Relaxed surfaces of Sr7O8Na2 (R-3m)

Miller indices refer to the conventional cell with roughly a = 7.3 Å, c = 18.0 Å. A slab's termination, or an adsorbate's site, needn't be the most stable one. Unless it was free, the lattice is the bulk crystal's, which may come from another functional.

A (01-12) slab (4 Na, 16 O and 14 Sr atoms), relaxed in r2SCAN+rVV10 with the first 17 atoms held:
34
Lattice="7.2704 0 0 0 7.4043 0 0 0 23.8354" pbc="T T F"
O 3.635 4.015 10.84
O 0 0.351 10.949
O 3.635 0.365 10.917
Sr 1.818 2.183 10.895
Sr 5.453 2.183 10.895
O 0 4.001 10.872
Sr 1.818 5.885 10.895
Sr 5.453 5.885 10.895
Na 3.635 3.227 12.887
Sr 0 0.398 13.488
Sr 3.635 0.398 13.488
O 1.788 2.202 13.476
O 5.482 2.202 13.476
Sr 0 4.1 13.488
O 1.788 5.999 13.5
O 5.482 5.999 13.5
Na 3.635 4.974 14.089
Na 0 6.378 6.97
Sr 3.635 4.018 8.328
O 1.784 5.819 8.259
O 5.486 5.819 8.259
Sr 3.635 0.353 8.36
O 1.862 2.197 8.436
O 5.408 2.197 8.436
Sr 0 3.869 8.445
Na 0 0.693 8.773
O 3.635 0.381 15.935
O 0 0.429 16.023
Sr 1.837 2.319 15.977
Sr 5.433 2.319 15.977
O 0 4.145 15.958
O 3.635 4.143 16.096
Sr 1.764 6.022 16.104
Sr 5.506 6.022 16.104

A (02-21) slab (8 Na, 32 O and 28 Sr atoms), relaxed in r2SCAN+rVV10 with the first 22 atoms held:
68
Lattice="7.2704 0 0 -3.6352 12.3784 0 0 0 27.8605" pbc="T T F"
Na 3.635 6.7 11.767
O 0 10.124 12.322
O 1.788 3.926 12.372
O 5.482 3.926 12.372
O 3.635 10.124 12.356
Sr 0 2.294 13.138
Sr 3.635 2.294 13.138
Sr -1.818 8.483 13.138
Sr 1.818 8.483 13.138
O 1.788 0.661 13.905
O 5.482 0.661 13.905
O 0 6.842 13.921
O 3.635 6.842 13.955
Na 0 10.266 14.51
Sr 1.818 5.122 14.69
Sr 5.453 5.122 14.69
Sr 3.635 11.311 14.69
Na 0 12.356 14.87
O 0 3.401 15.424
O 3.635 3.401 15.459
O -1.847 9.582 15.474
O 1.847 9.582 15.474
Na 2.67 9.553 7.271
O 5.566 1.176 8.013
O 3.53 7.657 7.978
Sr 0.177 12.224 8.521
Sr 1.896 6.104 8.737
Sr 5.233 6.074 8.664
Na 3.524 12.263 8.837
O 1.781 10.542 9.217
O 3.551 4.513 9.295
O -0.027 4.668 9.343
O -1.773 10.79 9.383
Sr 5.512 2.707 9.7
Sr 3.713 9.142 9.955
Sr 1.684 2.839 10.055
Sr -0.012 9.118 10.139
O 3.587 1.194 10.744
O -1.775 7.39 10.749
O 1.73 7.401 10.821
O 0.042 1.167 10.875
Na 3.681 4.513 11.428
Sr -0.052 5.632 11.624
Sr -1.813 11.893 11.601
Sr 1.842 11.902 11.618
Sr 1.743 1.822 16.211
Sr -0.037 7.792 16.237
Sr 3.634 7.934 16.223
Sr 5.526 1.842 16.311
O 7.211 0.101 17.041
O 1.88 6.246 17.045
O 5.354 6.276 17.039
O 3.725 0.161 17.119
Sr 1.78 10.649 17.634
Sr 3.62 4.49 17.692
Na 0.095 4.712 17.729
Sr -1.83 10.798 17.916
O 1.884 2.837 18.442
O 0.017 9.009 18.371
O 3.525 8.976 18.48
O 5.404 2.863 18.759
Sr 0.153 1.345 19.168
Sr 1.645 7.45 19.211
Sr -1.749 7.607 19.178
Sr 3.511 1.296 19.274
O -1.861 12.257 19.778
O -0.145 6.131 19.941
Na -0.971 4.232 20.322

A (0001) slab (8 Na, 32 O and 28 Sr atoms), relaxed in r2SCAN+rVV10 with the first 26 atoms held:
68
Lattice="7.2704 0 0 0 12.5927 0 0 0 27.5991" pbc="T T F"
O 0 0 12.235
O 3.635 0.034 12.229
O 1.847 3.131 12.229
O 5.423 3.131 12.229
O 0 6.33 12.229
O 3.635 6.296 12.235
O 1.788 9.428 12.229
O 5.482 9.428 12.229
Na 0 4.198 12.739
Na 3.635 10.494 12.739
Sr 1.818 1.049 13.8
Sr 5.453 1.049 13.8
Sr 3.635 4.198 13.8
Sr 1.818 7.346 13.8
Sr 5.453 7.346 13.8
Sr 0 10.494 13.8
Na 0 4.198 14.86
Na 3.635 10.494 14.86
O 0 2.065 15.371
O 3.635 2.099 15.365
O 1.847 5.264 15.371
O 5.423 5.264 15.371
O 0 8.395 15.365
O 3.635 8.361 15.371
O 1.788 11.56 15.371
O 5.482 11.56 15.371
Sr 3.547 0.082 8.05
Sr 5.644 3.426 8.066
Sr 5.517 9.413 8.085
Na 3.516 6.361 8.322
Na 7.255 0.031 8.37
O 5.407 1.198 8.946
O 3.858 4.259 9.217
O 5.32 7.506 9.245
O 3.842 10.702 9.197
O 1.847 0.86 9.304
O 7.093 10.592 9.276
O 1.908 7.303 9.472
O 7.117 4.084 9.579
Sr 1.801 5.216 10.552
Sr 0.082 8.3 10.682
Sr 1.745 11.43 10.712
Sr 0.083 2.052 10.773
Sr 3.622 2.205 10.782
Sr 5.436 5.404 10.774
Sr 3.569 8.334 10.774
Sr 5.497 11.543 10.869
Sr 1.862 3.148 16.73
Sr 3.719 0.047 16.826
Sr 7.204 6.358 16.825
Sr 1.8 9.288 16.826
Sr 7.258 12.487 16.817
Sr 5.381 3.262 16.887
Sr 3.717 6.391 16.917
Sr 5.436 9.476 17.048
O 3.481 10.607 18.02
O 5.543 7.389 18.127
O 5.482 1.239 18.295
O 3.458 4.1 18.323
O 0.207 3.989 18.402
O 1.684 7.186 18.354
O 0.223 10.433 18.382
O 1.772 0.901 18.653
Na 3.62 2.067 19.229
Na 7.151 8.33 19.278
Sr 7.182 2.016 19.549
Sr 1.882 5.279 19.514
Sr 2.009 11.266 19.533

A (01-12) slab (6 Na, 24 O and 21 Sr atoms), relaxed in r2SCAN+rVV10 with the first 19 atoms held:
51
Lattice="7.2704 0 0 0 7.4043 0 0 0 29.0222" pbc="T T F"
O 0 0.351 10.949
Na 3.635 3.227 12.887
Sr 0 0.398 13.488
Sr 3.635 0.398 13.488
O 1.788 2.202 13.476
O 5.482 2.202 13.476
Sr 0 4.1 13.488
O 1.788 5.999 13.5
O 5.482 5.999 13.5
Na 3.635 4.974 14.089
O 0 0.446 16.027
O 3.635 0.432 16.059
Sr 1.818 2.316 16.081
Sr 5.453 2.316 16.081
O 0 4.2 16.104
O 3.635 4.186 16.135
Sr 1.818 6.018 16.081
Sr 5.453 6.018 16.081
Na 0 7.062 18.074
Na 0 6.362 6.93
O 1.773 5.826 8.245
O 5.498 5.826 8.245
Sr 3.635 0.348 8.339
Sr 3.635 4.017 8.328
O 1.853 2.191 8.432
O 5.417 2.191 8.432
Sr 0 3.868 8.443
Na 0 0.659 8.745
O 3.635 4.042 10.79
O 3.635 0.342 10.869
Sr 1.787 2.15 10.88
Sr 5.484 2.15 10.88
O 0 4.028 10.881
Sr 1.804 5.896 10.881
Sr 5.466 5.896 10.881
Sr 3.635 0.539 18.663
O 1.862 2.418 18.72
O 5.408 2.418 18.72
Sr 0 4.197 18.663
Sr 3.635 4.216 18.679
O 1.84 6.021 18.666
O 5.43 6.021 18.666
Na 0 1.429 19.324
O 3.635 0.559 21.143
O 0 4.184 21.114
O 3.635 4.251 21.212
Sr 1.796 6.14 21.158
Sr 5.474 6.14 21.158
O 0 0.55 21.302
Sr 1.879 2.438 21.31
Sr 5.392 2.438 21.31
